Relaxed structures from a DFT study of the gas-phase protolysis TiF4 + CH3CH(CH3)OH → Ti(CH3CH(CH3)O)F3 + HF

They can include metastable forms and fragments. Learned potentials proposed many of the starting structures.

A free molecule (3 C, 3 F, 7 H, 1 O and 1 Ti atoms, singlet), relaxed in ωB97X-D3(BJ):
15
pbc="F F F"
Ti -0.711 -1.135 1.884
C 0.062 -0.446 -1.666
H -0.814 -1.054 -1.939
H 0.847 -1.118 -1.282
H 0.441 0.047 -2.574
C -0.309 0.593 -0.618
H -1.109 1.245 -1.008
C 0.869 1.443 -0.163
H 1.67 0.806 0.246
H 0.558 2.154 0.616
H 1.278 2.012 -1.012
O -0.871 -0.072 0.517
F 0.595 -0.546 2.911
F -2.23 -1.186 2.778
F -0.275 -2.744 1.311

The reactants' complex (3 C, 4 F, 8 H, 1 O and 1 Ti atoms, singlet), relaxed in ωB97X-D3(BJ):
17
pbc="F F F"
Ti 0.996 -2.257 0.637
F -0.735 -2.52 0.862
F 1.794 -2.489 -0.931
F 1.596 -3.709 1.423
F 1.673 -1.042 1.724
C -1.614 0.962 -0.955
H -2.25 1.751 -0.526
H -1.193 1.343 -1.9
H -2.242 0.086 -1.176
C -0.507 0.592 0.019
H -0.946 0.179 0.939
C 0.425 1.744 0.359
H 1.213 1.415 1.051
H -0.14 2.561 0.833
H 0.895 2.149 -0.554
O 0.253 -0.52 -0.522
H 0.781 -0.246 -1.283
